Relaxed point defects in Ba6La2IrAl3O15 (Cmc21)

Each is one defect in a periodic cell, named by the atoms that it adds and removes. Nearby atoms may have rearranged, and its site needn't be the most stable one. Unless it was free, the lattice is the bulk crystal's, which may come from another functional.

One interstitial O atom (Al12Ba24Ir4La8O61, charge -2), loosely relaxed in r2SCAN:
109
Lattice="-11.6663 0 0 -5.8332 -10.289 0 0 0 14.1492" pbc="T T T"
Ir -5.839 -3.493 0.079
O -13.48 -9.363 0.21
O -9.879 -9.405 0.248
O -14.937 -6.902 0.327
O -8.485 -6.895 0.287
O -13.099 -4.369 0.308
O -10.234 -4.079 0.347
Ba -8.694 -1.616 1.128
Al -14.44 -8.327 1.225
Al -8.941 -8.311 1.227
O -7.321 -4.279 1.246
Al -11.728 -3.646 1.208
O -5.887 -1.817 1.194
Ba -3.072 -1.656 1.223
O -4.362 -4.259 1.274
O -12.145 -1.966 1.334
Ba -5.87 -6.748 1.408
O -15.811 -9.136 1.939
O -7.557 -9.11 1.919
Ba -11.684 -9.817 2.409
O -13.323 -7.61 2.449
O -10.037 -7.573 2.447
La -14.216 -5.29 2.504
La -9.15 -5.189 2.554
O -11.689 -4.798 2.591
O -10.143 -2.142 3.177
Ba -11.711 -0.202 3.433
Ba -5.873 -3.318 3.45
Ir -11.674 -6.743 3.607
O -7.624 -0.87 3.777
O -4.002 -0.841 3.785
O -7.277 -6.314 3.859
O -4.362 -6.143 3.871
O -2.631 -3.385 3.921
O -8.415 -3.689 4.12
Al -8.854 -1.956 4.418
Ba -14.514 -8.606 4.739
Ba -8.83 -8.524 4.743
O -11.649 -8.422 4.725
Al -5.807 -6.635 4.762
O -13.159 -6.009 4.807
O -10.2 -5.957 4.794
Al -3.085 -1.923 4.793
Ba -11.663 -3.515 4.952
O -5.709 -8.295 5.293
O -1.697 -1.153 5.521
O -9.842 -1.221 5.708
Ba -5.894 -0.484 5.912
O -4.18 -2.64 6.028
O -5.795 -5.441 6.103
La -3.288 -4.967 6.053
La -8.277 -4.917 6.089
O -7.336 -2.672 6.173
Ba -11.645 -6.926 6.913
Ba -5.8 -10.22 7.009
Ir -5.771 -3.529 7.218
O -13.44 -9.383 7.307
O -9.843 -9.447 7.321
O -14.83 -6.884 7.42
O -8.424 -6.944 7.427
O -13.088 -4.186 7.427
O -10.177 -4.168 7.483
Ba -8.647 -1.731 8.194
Al -8.906 -8.376 8.319
Al -14.396 -8.337 8.304
Al -11.652 -3.704 8.328
O -5.771 -1.857 8.325
Ba -2.989 -1.7 8.291
Ba -5.809 -6.778 8.446
O -7.248 -4.319 8.407
O -4.253 -4.313 8.398
O -11.697 -2.031 8.803
O -15.8 -9.106 8.999
O -7.545 -9.175 9.073
Ba -11.67 -9.84 9.458
O -10.019 -7.633 9.54
O -13.301 -7.641 9.554
La -14.178 -5.312 9.586
La -9.12 -5.312 9.581
O -11.659 -4.852 9.689
Ba -5.809 -3.365 10.486
Ba -11.616 -0.099 10.553
Ir -11.661 -6.775 10.697
O -4.067 -0.889 10.832
O -9.06 -3.368 10.944
O -7.678 -0.802 10.851
O -7.307 -6.119 10.974
O -4.38 -6.125 10.967
O -2.618 -3.389 10.998
Ba -14.493 -8.55 11.829
Ba -8.828 -8.567 11.828
O -11.657 -8.441 11.816
Al -5.844 -6.574 11.842
Al -8.584 -1.919 11.819
Al -3.093 -1.915 11.835
O -13.152 -6.023 11.876
O -10.194 -5.985 11.883
Ba -11.675 -3.496 12.019
O -5.852 -8.256 12.275
O -1.718 -1.051 12.465
O -9.954 -1.136 12.578
O -7.437 -2.665 13.001
Ba -5.844 -0.428 12.995
La -3.305 -4.968 13.123
La -8.389 -4.947 13.132
O -4.186 -2.629 13.082
O -5.843 -5.409 13.189
Ba -11.677 -6.884 14.026
Ba -5.874 -10.142 14.092

One interstitial Ba atom (Al12Ba25Ir4La8O60, charge +2), loosely relaxed in r2SCAN:
109
Lattice="-11.6663 0 0 -5.8332 -10.289 0 0 0 14.1492" pbc="T T T"
Ir -5.805 -3.54 0.033
O -10.031 -9.315 0.243
O -13.45 -9.489 0.255
O -14.703 -6.863 0.31
O -8.792 -6.685 0.339
O -13.121 -4.061 0.354
O -10.193 -3.898 0.377
Ba -3.053 -1.877 0.994
Ba -8.455 -1.819 0.974
Al -9.03 -8.222 1.124
Al -14.335 -8.336 1.198
O -7.285 -4.296 1.235
O -4.33 -4.318 1.217
O -5.779 -1.867 1.185
Ba -5.796 -6.799 1.308
Al -11.681 -3.608 1.278
O -7.465 -8.916 1.356
O -15.819 -9.009 1.803
O -11.837 -1.964 1.958
Ba -11.629 -9.865 2.443
O -13.252 -7.668 2.48
La -14.179 -5.345 2.477
La -9.129 -5.279 2.498
O -11.642 -4.885 2.536
O -9.916 -7.695 2.6
Ba -7.388 -10.217 3.359
Ba -5.776 -3.496 3.367
Ba -10.247 -0.516 3.407
Ir -11.636 -6.771 3.637
O -4.367 -6.193 3.874
O -7.297 -6.107 3.89
O -2.76 -3.449 3.859
O -9.034 -3.298 3.884
O -7.707 -0.816 3.868
O -3.882 -0.815 3.881
Al -5.843 -6.716 4.702
O -11.675 -8.394 4.839
O -13.125 -5.974 4.784
O -10.213 -5.924 4.848
O -5.933 -8.477 4.936
Ba -14.329 -8.386 4.925
Ba -11.682 -3.566 4.947
Al -3.114 -2.061 4.864
Al -8.411 -2.031 4.931
Ba -9.077 -8.242 5.127
O -1.663 -1.395 5.594
O -9.742 -1.276 5.799
O -7.267 -2.768 5.989
O -4.226 -2.722 6.048
Ba -5.78 -0.464 5.993
O -5.812 -5.621 6.14
La -8.316 -4.98 6.097
La -3.326 -5.029 6.059
Ba -5.823 -10.227 6.996
Ba -11.729 -6.8 7.091
Ir -5.779 -3.623 7.185
O -14.812 -7.006 7.344
O -13.426 -9.481 7.351
O -9.77 -9.512 7.391
O -8.525 -6.943 7.424
O -13.084 -4.246 7.411
O -10.175 -4.169 7.441
Al -14.387 -8.415 8.327
O -7.281 -4.379 8.344
Al -11.648 -3.699 8.302
O -5.786 -1.939 8.279
Ba -2.952 -1.773 8.32
Ba -8.635 -1.747 8.33
Al -8.892 -8.388 8.389
O -4.31 -4.388 8.364
Ba -5.805 -6.826 8.529
O -11.695 -2.027 8.777
O -15.792 -9.171 9.03
O -7.45 -9.087 9.06
Ba -11.627 -9.875 9.471
O -13.283 -7.654 9.528
O -10.017 -7.663 9.574
La -14.174 -5.334 9.578
La -9.125 -5.335 9.577
O -11.641 -4.878 9.639
Ba -5.81 -3.437 10.472
Ba -11.667 -0.113 10.559
Ir -11.656 -6.78 10.684
O -7.63 -0.828 10.804
O -3.909 -0.793 10.831
O -9.004 -3.38 10.883
O -2.6 -3.372 10.883
O -7.293 -6.154 10.974
O -4.361 -6.154 10.967
Ba -14.476 -8.603 11.802
O -11.674 -8.438 11.805
Al -5.827 -6.612 11.841
O -13.13 -5.981 11.847
Al -8.536 -1.939 11.764
Al -3.054 -1.945 11.797
Ba -8.819 -8.568 11.853
O -10.198 -5.969 11.86
Ba -11.647 -3.509 11.973
O -5.819 -8.278 12.34
O -9.889 -1.178 12.538
O -1.705 -1.223 12.641
Ba -5.8 -0.424 12.949
O -7.383 -2.684 12.954
O -4.221 -2.704 12.96
La -8.394 -4.95 13.052
La -3.264 -5.008 13.067
O -5.833 -5.43 13.17
Ba -17.398 -10.247 14.043
Ba -11.69 -6.894 13.975

One interstitial Ba atom (Al12Ba25Ir4La8O60, charge +1, atomic moments summing to 0.5 μB), loosely relaxed in r2SCAN:
109
Lattice="-11.6663 0 0 -5.8332 -10.289 0 0 0 14.1492" pbc="T T T"
Ir -5.794 -3.539 0.027
O -9.969 -9.366 0.245
O -13.442 -9.465 0.261
O -14.619 -6.814 0.293
O -8.72 -6.751 0.325
O -13.116 -4.045 0.338
O -10.19 -3.984 0.356
Ba -8.464 -1.86 0.922
Ba -3.04 -1.82 1.014
Al -14.334 -8.299 1.186
Al -8.998 -8.265 1.162
O -7.29 -4.295 1.215
O -4.324 -4.299 1.225
O -5.779 -1.861 1.169
Ba -5.827 -6.799 1.342
Al -11.667 -3.618 1.253
O -7.445 -8.942 1.477
O -15.875 -8.878 1.707
O -11.742 -1.969 1.881
Ba -11.633 -9.853 2.432
O -13.287 -7.658 2.511
O -9.979 -7.645 2.548
La -14.19 -5.315 2.489
La -9.136 -5.283 2.489
O -11.657 -4.863 2.543
Ba -10.122 -0.468 3.312
Ba -5.8 -3.471 3.359
Ba -1.452 -0.088 3.494
Ir -11.661 -6.75 3.636
O -7.303 -6.101 3.884
O -4.369 -6.149 3.895
O -2.696 -3.39 3.858
O -9.008 -3.328 3.885
O -7.604 -0.884 3.896
O -3.918 -0.819 3.903
Al -5.847 -6.689 4.71
O -11.688 -8.38 4.831
O -13.138 -5.959 4.802
O -10.218 -5.918 4.829
Ba -14.352 -8.37 4.949
Ba -11.683 -3.485 4.945
Al -3.179 -2.063 4.895
Al -8.407 -2.048 4.93
O -5.912 -8.432 4.973
Ba -9.065 -8.272 5.045
O -1.842 -1.412 5.803
O -9.696 -1.263 5.805
O -7.302 -2.799 6.027
O -4.325 -2.787 5.995
Ba -5.803 -0.459 6.002
La -8.336 -4.999 6.084
La -3.327 -5.024 6.061
O -5.832 -5.612 6.154
Ba -17.468 -10.271 6.915
Ba -11.703 -6.794 7.071
Ir -5.809 -3.652 7.203
O -13.435 -9.463 7.35
O -9.818 -9.484 7.37
O -14.814 -6.993 7.354
O -8.533 -6.953 7.398
O -13.094 -4.25 7.43
O -10.188 -4.181 7.435
Al -14.39 -8.404 8.334
Al -11.652 -3.706 8.306
O -5.802 -1.952 8.284
Ba -8.649 -1.754 8.319
Ba -2.967 -1.776 8.299
Al -8.904 -8.391 8.362
O -7.299 -4.4 8.38
O -4.309 -4.4 8.368
Ba -5.814 -6.858 8.511
O -11.679 -2.037 8.784
O -15.795 -9.156 9.034
O -7.473 -9.105 9.043
Ba -11.636 -9.875 9.459
O -13.286 -7.651 9.537
O -10.01 -7.668 9.573
La -14.174 -5.333 9.583
La -9.124 -5.343 9.571
O -11.641 -4.881 9.644
Ba -5.8 -3.445 10.472
Ba -11.659 -0.109 10.539
Ir -11.651 -6.781 10.686
O -7.655 -0.816 10.802
O -3.936 -0.796 10.833
O -9.022 -3.381 10.878
O -2.609 -3.373 10.891
O -7.289 -6.16 10.979
O -4.353 -6.159 10.959
Ba -14.487 -8.591 11.811
Ba -8.809 -8.58 11.848
O -11.668 -8.438 11.809
Al -5.815 -6.614 11.837
O -13.119 -5.975 11.848
Al -8.54 -1.947 11.758
Al -3.058 -1.935 11.793
O -10.189 -5.979 11.86
Ba -11.646 -3.496 11.966
O -5.809 -8.281 12.321
O -9.875 -1.199 12.582
O -1.703 -1.195 12.606
O -7.361 -2.708 12.914
O -4.207 -2.682 12.979
Ba -5.804 -0.421 12.955
La -8.378 -4.982 13.055
La -3.253 -4.984 13.061
O -5.813 -5.437 13.17
Ba -11.666 -6.893 13.987
Ba -17.436 -10.214 14.072

One interstitial La atom (Al12Ba24Ir4La9O60, charge +3), loosely relaxed in r2SCAN:
109
Lattice="-11.6663 0 0 -5.8332 -10.289 0 0 0 14.1492" pbc="T T T"
Ir -5.787 -3.544 0.028
O -10.012 -9.348 0.25
O -13.469 -9.487 0.27
O -8.681 -6.762 0.334
O -14.806 -6.901 0.356
O -13.11 -3.977 0.406
O -10.177 -3.985 0.363
Ba -8.433 -1.879 0.86
Ba -3.07 -1.805 1.042
Al -14.333 -8.343 1.235
Al -9.011 -8.27 1.155
O -7.271 -4.327 1.211
O -4.332 -4.313 1.23
O -5.768 -1.87 1.192
Ba -5.828 -6.795 1.299
Al -11.626 -3.614 1.292
O -7.485 -9.011 1.497
O -15.742 -9.132 1.978
O -11.547 -1.947 2.01
Ba -11.621 -9.858 2.441
O -9.976 -7.651 2.549
O -13.255 -7.646 2.483
La -14.181 -5.307 2.484
La -9.124 -5.294 2.483
O -11.638 -4.868 2.556
La -10.032 -0.633 3.269
Ba -5.778 -3.532 3.356
Ba -7.171 -10.278 3.501
Ir -11.655 -6.752 3.64
O -2.713 -3.357 3.815
O -9.041 -3.238 3.786
O -7.785 -0.799 3.829
O -4.378 -6.155 3.87
O -7.3 -6.103 3.884
O -3.795 -0.702 3.876
Al -5.845 -6.689 4.709
O -11.71 -8.388 4.827
O -13.145 -5.954 4.792
O -10.212 -5.914 4.838
Ba -14.393 -8.343 4.915
Al -8.44 -2.05 4.917
Al -3.136 -2.012 4.859
O -5.891 -8.443 4.973
Ba -11.705 -3.571 4.966
Ba -9.099 -8.272 5.055
O -9.89 -1.219 5.523
O -1.728 -1.39 5.702
O -7.349 -2.73 6.028
O -4.302 -2.715 5.965
Ba -5.809 -0.435 6
O -5.826 -5.592 6.139
La -8.327 -5.014 6.113
La -3.332 -5.001 6.078
Ba -5.819 -10.199 7.023
Ba -11.732 -6.805 7.085
Ir -5.81 -3.605 7.175
O -13.518 -9.529 7.338
O -14.818 -6.995 7.339
O -9.821 -9.489 7.369
O -8.525 -6.952 7.407
O -13.094 -4.232 7.426
O -10.181 -4.148 7.421
Al -14.411 -8.411 8.325
O -4.319 -4.368 8.335
Al -11.648 -3.693 8.307
O -5.806 -1.923 8.271
Ba -2.968 -1.761 8.3
Al -8.912 -8.392 8.367
O -7.287 -4.376 8.355
Ba -8.645 -1.753 8.365
Ba -5.812 -6.817 8.525
O -11.668 -2.016 8.77
O -7.481 -9.116 9.041
O -15.823 -9.135 9.051
Ba -11.641 -9.876 9.472
O -13.281 -7.653 9.509
O -10.029 -7.66 9.561
La -14.172 -5.33 9.583
La -9.126 -5.342 9.578
O -11.639 -4.887 9.632
Ba -5.785 -3.433 10.468
Ba -11.673 -0.116 10.56
Ir -11.661 -6.786 10.69
O -7.675 -0.822 10.787
O -3.933 -0.812 10.841
O -9.036 -3.38 10.862
O -2.598 -3.381 10.906
O -7.285 -6.167 10.976
O -4.35 -6.145 10.966
Ba -14.478 -8.593 11.799
Ba -8.827 -8.585 11.836
O -11.673 -8.445 11.809
Al -5.81 -6.612 11.841
Al -8.546 -1.956 11.751
Al -3.048 -1.942 11.81
O -13.13 -5.991 11.876
O -10.194 -5.991 11.865
Ba -11.641 -3.523 11.977
O -5.805 -8.273 12.362
O -9.872 -1.221 12.605
O -1.694 -1.191 12.626
O -7.351 -2.726 12.892
Ba -5.803 -0.428 12.943
La -8.376 -5.001 13.04
O -4.195 -2.695 12.993
La -3.255 -5.001 13.092
O -5.811 -5.425 13.165
Ba -17.429 -10.23 14.026
Ba -11.655 -6.919 13.986

One interstitial La atom (Al12Ba24Ir4La9O60, charge +2, atomic moments summing to 0.6 μB), loosely relaxed in r2SCAN:
109
Lattice="-11.6663 0 0 -5.8332 -10.289 0 0 0 14.1492" pbc="T T T"
Ir -5.777 -3.547 0.028
O -13.495 -9.495 0.27
O -10.008 -9.353 0.259
O -8.697 -6.766 0.329
O -10.176 -4.009 0.347
O -14.798 -6.903 0.353
O -13.109 -4.023 0.384
Ba -8.418 -1.888 0.895
Ba -3.034 -1.792 1.058
Al -8.998 -8.276 1.158
O -7.264 -4.333 1.207
O -4.318 -4.313 1.227
O -5.752 -1.874 1.188
Al -14.339 -8.344 1.25
Ba -5.822 -6.809 1.315
Al -11.63 -3.639 1.268
O -7.455 -9.001 1.444
O -11.573 -1.984 1.947
O -15.74 -9.071 2.038
Ba -11.623 -9.856 2.438
O -13.239 -7.633 2.476
La -14.182 -5.307 2.493
La -9.124 -5.294 2.478
O -9.96 -7.653 2.559
O -11.64 -4.869 2.555
La -10.146 -0.664 3.283
Ba -5.768 -3.526 3.352
Ba -7.202 -10.214 3.565
Ir -11.653 -6.745 3.642
O -2.702 -3.355 3.814
O -9.044 -3.241 3.777
O -7.796 -0.785 3.803
O -7.309 -6.074 3.885
O -4.384 -6.136 3.876
O -3.838 -0.726 3.889
Al -5.856 -6.653 4.716
O -11.721 -8.381 4.826
O -13.148 -5.953 4.786
O -10.222 -5.895 4.844
Ba -14.419 -8.374 4.884
Al -8.411 -2.038 4.886
Al -3.154 -2.021 4.863
O -5.928 -8.382 5.027
Ba -11.708 -3.513 4.957
Ba -9.115 -8.248 5.076
O -9.772 -1.243 5.643
O -1.799 -1.413 5.775
O -7.3 -2.762 5.968
O -4.32 -2.746 5.954
Ba -5.812 -0.431 5.99
O -5.831 -5.567 6.144
La -8.343 -4.993 6.105
La -3.33 -5.002 6.067
Ba -17.461 -10.252 6.939
Ba -11.745 -6.803 7.072
Ir -5.808 -3.615 7.174
O -13.483 -9.496 7.337
O -14.812 -6.984 7.341
O -9.841 -9.47 7.368
O -8.532 -6.941 7.413
O -13.094 -4.244 7.428
O -10.183 -4.151 7.43
Al -14.406 -8.404 8.319
O -4.316 -4.372 8.347
Al -11.651 -3.701 8.31
O -5.806 -1.922 8.26
Ba -2.969 -1.758 8.289
Ba -8.645 -1.744 8.32
Al -8.916 -8.388 8.366
O -7.295 -4.372 8.356
Ba -5.818 -6.843 8.5
O -11.675 -2.029 8.78
O -15.818 -9.139 9.026
O -7.487 -9.119 9.032
Ba -11.642 -9.878 9.463
O -13.289 -7.65 9.519
O -10.023 -7.665 9.575
La -14.18 -5.328 9.594
La -9.121 -5.348 9.569
O -11.641 -4.892 9.636
Ba -5.787 -3.432 10.459
Ba -11.664 -0.109 10.539
Ir -11.659 -6.788 10.694
O -7.671 -0.824 10.785
O -3.935 -0.808 10.849
O -9.025 -3.393 10.867
O -2.595 -3.377 10.914
O -7.284 -6.179 10.973
O -4.351 -6.155 10.958
Al -8.538 -1.963 11.748
Ba -14.486 -8.596 11.806
Ba -8.814 -8.59 11.847
O -11.674 -8.447 11.815
Al -5.808 -6.619 11.836
Al -3.043 -1.936 11.816
O -13.129 -5.996 11.876
O -10.191 -5.993 11.862
Ba -11.638 -3.512 11.97
O -5.789 -8.28 12.356
O -9.872 -1.229 12.589
O -1.686 -1.184 12.628
O -7.338 -2.731 12.884
La -8.372 -5.001 13.045
O -4.181 -2.687 13.007
Ba -5.803 -0.432 12.957
La -3.255 -5 13.085
O -5.808 -5.436 13.165
Ba -11.653 -6.919 13.996
Ba -17.406 -10.228 14.065

One interstitial Al atom (Al13Ba24Ir4La8O60, charge +3), loosely relaxed in r2SCAN:
109
Lattice="-11.6663 0 0 -5.8332 -10.289 0 0 0 14.1492" pbc="T T T"
Ir -5.754 -3.569 0.024
O -13.533 -9.524 0.287
O -10.009 -9.396 0.276
O -8.605 -6.874 0.328
O -14.954 -7.024 0.443
O -10.123 -4.052 0.377
O -13.01 -3.755 0.534
Ba -8.399 -1.911 0.771
Ba -3.06 -1.707 1.136
Al -8.984 -8.352 1.203
O -7.245 -4.369 1.205
O -4.307 -4.325 1.244
O -5.721 -1.893 1.181
Al -14.403 -8.449 1.329
Ba -5.87 -6.788 1.317
Al -11.473 -3.541 1.375
O -7.49 -9.134 1.621
O -10.953 -1.858 2.136
O -15.676 -9.457 2.236
Ba -11.652 -9.891 2.439
O -13.312 -7.672 2.504
O -10.022 -7.672 2.522
La -9.117 -5.371 2.495
La -14.155 -5.281 2.512
O -11.6 -4.821 2.608
Al -9.778 -0.744 3.026
Ba -5.793 -3.53 3.352
O -8.03 -1.071 3.362
Ir -11.693 -6.777 3.644
Ba -6.701 -10.213 3.673
O -7.308 -6.188 3.841
O -2.666 -3.313 3.835
O -3.734 -0.632 3.813
O -4.39 -6.145 3.87
O -9.012 -3.597 4.048
Al -5.862 -6.607 4.749
Al -8.599 -2.07 4.724
O -11.786 -8.429 4.781
O -13.172 -5.952 4.787
Al -3.111 -1.917 4.823
O -10.11 -1.024 4.781
Ba -14.555 -8.366 4.872
O -10.249 -6.01 4.864
Ba -9.066 -8.359 4.992
Ba -11.705 -3.552 4.961
O -5.891 -8.279 5.264
O -1.73 -1.304 5.724
O -4.32 -2.631 5.913
O -7.528 -2.495 6.017
Ba -5.868 -0.397 5.999
O -5.866 -5.401 6.066
La -8.378 -4.955 6.078
La -3.332 -4.937 6.065
Ba -17.367 -10.228 7.047
Ba -11.749 -6.824 7.035
Ir -5.866 -3.49 7.135
O -13.678 -9.554 7.303
O -9.94 -9.407 7.354
O -14.845 -6.935 7.356
O -8.548 -6.906 7.429
O -13.129 -4.185 7.448
O -10.215 -4.088 7.394
Al -14.457 -8.373 8.325
Al -8.939 -8.374 8.337
O -7.312 -4.295 8.336
O -4.374 -4.306 8.267
Al -11.666 -3.679 8.32
O -5.824 -1.845 8.28
Ba -2.973 -1.69 8.271
Ba -5.848 -6.786 8.421
Ba -8.613 -1.774 8.436
O -11.657 -2.002 8.781
O -7.506 -9.187 8.916
O -15.869 -9.061 9.087
Ba -11.66 -9.846 9.492
O -13.293 -7.642 9.501
O -10.015 -7.662 9.597
La -9.128 -5.351 9.564
La -14.183 -5.315 9.58
O -11.648 -4.898 9.627
Ba -5.755 -3.424 10.457
Ba -11.708 -0.094 10.568
Ir -11.668 -6.785 10.717
O -9.056 -3.393 10.84
O -7.692 -0.816 10.807
O -2.587 -3.384 10.93
O -3.963 -0.83 10.866
O -7.274 -6.195 10.955
O -4.335 -6.116 10.972
Al -8.546 -1.989 11.741
Ba -14.493 -8.595 11.817
O -11.676 -8.444 11.847
Al -5.796 -6.628 11.824
Al -3.036 -1.938 11.834
Ba -8.835 -8.599 11.864
O -13.135 -5.995 11.929
O -10.198 -6.005 11.892
Ba -11.633 -3.528 12.008
O -5.782 -8.286 12.373
O -9.881 -1.272 12.605
O -1.683 -1.129 12.607
O -7.299 -2.796 12.813
O -4.153 -2.707 13.031
Ba -5.806 -0.452 12.951
La -8.359 -5.053 13.051
La -3.266 -5.012 13.131
O -5.797 -5.451 13.163
Ba -11.632 -6.972 14.034
Ba -17.399 -10.247 14.074

One interstitial Al atom (Al13Ba24Ir4La8O60, charge +2, atomic moments summing to 0.9 μB), loosely relaxed in r2SCAN:
109
Lattice="-11.6663 0 0 -5.8332 -10.289 0 0 0 14.1492" pbc="T T T"
Ir -5.749 -3.576 0.047
O -13.541 -9.522 0.286
O -10.019 -9.399 0.295
O -8.608 -6.879 0.329
O -14.921 -6.985 0.423
O -10.128 -4.072 0.368
O -13.026 -3.772 0.494
Ba -8.413 -1.951 0.796
Al -8.989 -8.351 1.209
O -7.242 -4.39 1.209
O -5.729 -1.904 1.216
Ba -3.059 -1.725 1.171
Al -14.409 -8.422 1.301
Ba -5.856 -6.809 1.335
O -4.307 -4.333 1.267
Al -11.494 -3.547 1.341
O -7.491 -9.134 1.595
O -11.019 -1.819 1.998
O -15.786 -9.342 2.118
Ba -11.661 -9.887 2.455
O -13.335 -7.687 2.517
O -10.021 -7.675 2.533
La -9.129 -5.367 2.502
La -14.167 -5.284 2.536
O -11.618 -4.808 2.598
Al -9.919 -0.632 2.874
O -8.186 -0.926 3.276
Ba -5.794 -3.57 3.374
Ir -11.703 -6.77 3.643
Ba -6.8 -10.208 3.694
O -2.62 -3.281 3.784
O -3.736 -0.633 3.832
O -4.399 -6.16 3.875
O -7.301 -6.149 3.852
O -9.01 -3.528 3.946
Al -8.788 -1.95 4.609
O -10.315 -0.95 4.592
O -11.796 -8.424 4.786
Al -5.869 -6.618 4.764
O -13.184 -5.956 4.79
O -10.261 -5.965 4.849
Al -3.111 -1.938 4.821
Ba -14.563 -8.375 4.88
Ba -9.096 -8.29 5.032
Ba -11.729 -3.571 4.97
O -5.93 -8.296 5.25
O -1.746 -1.333 5.751
O -4.305 -2.676 5.888
O -7.946 -2.193 6.046
Ba -5.913 -0.476 5.993
O -5.841 -5.473 6.119
La -8.325 -4.808 6.095
La -3.336 -4.956 6.15
Ba -17.373 -10.245 7.022
Ba -11.731 -6.837 7.034
Ir -5.818 -3.554 7.129
O -13.599 -9.531 7.328
O -9.934 -9.405 7.338
O -14.823 -6.98 7.352
O -8.559 -6.88 7.405
O -13.062 -4.235 7.43
O -10.184 -4.1 7.424
Al -14.423 -8.391 8.342
Al -8.926 -8.363 8.31
O -7.295 -4.32 8.348
Al -11.638 -3.699 8.331
O -5.799 -1.874 8.255
Ba -2.969 -1.736 8.253
Ba -5.821 -6.8 8.441
O -4.15 -4.403 8.43
Ba -8.614 -1.754 8.459
O -11.669 -2.018 8.784
O -7.486 -9.175 8.884
O -15.839 -9.103 9.077
Ba -11.628 -9.867 9.474
O -13.264 -7.676 9.531
La -9.095 -5.362 9.538
O -9.985 -7.681 9.601
La -14.121 -5.343 9.646
O -11.598 -4.903 9.654
Ba -5.711 -3.448 10.424
Ba -11.705 -0.096 10.541
Ir -11.626 -6.807 10.733
O -3.955 -0.883 10.849
O -7.653 -0.812 10.847
O -9.018 -3.408 10.853
O -7.237 -6.19 10.962
O -4.281 -6.163 11.036
O -2.525 -3.421 11.04
Ba -14.476 -8.6 11.831
Al -5.77 -6.633 11.844
Al -8.519 -1.999 11.751
Ba -8.816 -8.614 11.867
O -11.634 -8.465 11.857
O -10.158 -6.025 11.898
Al -3.026 -1.951 11.858
O -13.078 -6.028 11.972
Ba -11.595 -3.537 12.017
O -5.791 -8.295 12.366
O -9.871 -1.287 12.599
O -1.702 -1.088 12.609
O -7.275 -2.811 12.82
La -8.334 -5.063 13.046
Ba -5.8 -0.468 12.963
La -3.233 -5.001 13.133
O -4.148 -2.697 13.065
O -5.784 -5.459 13.185
Ba -17.421 -10.232 14.05
Ba -11.613 -6.97 14.054

One interstitial Ir atom (Al12Ba24Ir5La8O60, charge +3), loosely relaxed in r2SCAN:
109
Lattice="-11.6663 0 0 -5.8332 -10.289 0 0 0 14.1492" pbc="T T T"
O -13.561 -9.379 0.173
O -9.758 -9.386 0.179
Ir -5.834 -3.459 0.181
O -14.936 -6.853 0.307
O -8.396 -6.853 0.305
O -13.124 -4.157 0.346
O -10.208 -4.16 0.349
Ba -8.857 -1.702 1.109
Ba -2.81 -1.7 1.101
Al -14.504 -8.313 1.181
Al -8.823 -8.31 1.185
Al -11.666 -3.699 1.226
O -5.833 -1.823 1.192
Ba -5.83 -6.847 1.299
O -7.282 -4.251 1.308
O -4.389 -4.252 1.312
O -11.666 -2.021 1.696
O -15.835 -9.168 1.901
O -7.492 -9.158 1.914
Ba -11.66 -9.256 1.967
O -13.421 -7.558 2.454
O -9.909 -7.552 2.453
La -14.205 -5.317 2.49
La -9.126 -5.314 2.497
O -11.668 -4.852 2.585
Ir -5.841 -1.416 3.044
Ba -11.667 -0.074 3.504
Ir -11.666 -6.753 3.631
Ba -5.834 -4.114 3.679
O -7.6 -0.959 3.675
O -4.073 -0.964 3.664
O -7.294 -6.338 3.927
O -4.371 -6.34 3.933
O -8.998 -3.463 3.921
O -2.671 -3.468 3.92
O -11.665 -8.475 4.68
Ba -14.495 -8.559 4.776
Ba -8.838 -8.557 4.782
O -13.13 -6.015 4.811
O -10.205 -6.014 4.811
Al -8.547 -2.025 4.79
Al -3.125 -2.026 4.781
Al -5.834 -6.789 4.852
Ba -11.666 -3.533 4.911
O -5.838 -8.411 5.401
O -9.885 -1.096 5.383
O -1.787 -1.093 5.372
O -7.445 -2.654 6.02
O -4.226 -2.658 6.012
O -5.834 -5.484 6.1
La -8.396 -5.004 6.085
La -3.271 -5.01 6.094
Ba -5.835 -0.407 6.068
Ba -11.669 -6.926 6.961
Ba -11.665 -0.034 7.064
Ir -5.835 -3.542 7.166
O -13.491 -9.464 7.34
O -9.838 -9.466 7.346
O -14.834 -6.925 7.409
O -8.502 -6.923 7.41
O -13.124 -4.107 7.406
O -10.208 -4.109 7.405
Al -14.417 -8.372 8.324
Al -8.916 -8.37 8.329
O -7.314 -4.321 8.337
O -4.354 -4.318 8.337
Al -11.665 -3.689 8.309
O -5.833 -1.879 8.299
Ba -3.028 -1.738 8.343
Ba -8.64 -1.738 8.355
Ba -5.83 -6.817 8.459
O -11.667 -2.052 8.914
O -15.811 -9.132 9.051
O -7.523 -9.125 9.061
Ba -11.665 -9.836 9.5
O -13.296 -7.631 9.533
O -10.038 -7.629 9.535
La -14.207 -5.316 9.565
La -9.125 -5.315 9.571
O -11.666 -4.897 9.609
Ba -5.835 -3.404 10.475
Ba -11.668 -0.035 10.593
Ir -11.667 -6.766 10.667
O -7.655 -0.819 10.889
O -4.014 -0.826 10.882
O -7.296 -6.09 11.002
O -4.37 -6.087 11.004
O -8.976 -3.378 10.966
O -2.69 -3.384 10.967
Ba -14.51 -8.535 11.815
Ba -8.824 -8.533 11.82
O -11.666 -8.409 11.823
O -13.144 -5.961 11.837
O -10.19 -5.963 11.838
Al -5.833 -6.506 11.883
Ba -11.663 -3.431 11.891
Al -8.562 -1.924 11.868
Al -3.105 -1.926 11.863
O -5.833 -8.151 12.444
O -9.955 -1.198 12.632
O -1.71 -1.196 12.619
Ba -5.833 -0.393 12.919
La -8.409 -4.94 13.067
La -3.26 -4.943 13.073
O -7.438 -2.638 13.12
O -4.225 -2.639 13.12
O -5.834 -5.195 13.171
Ba -11.669 -6.722 13.883
Ba -5.832 -10.149 14.07
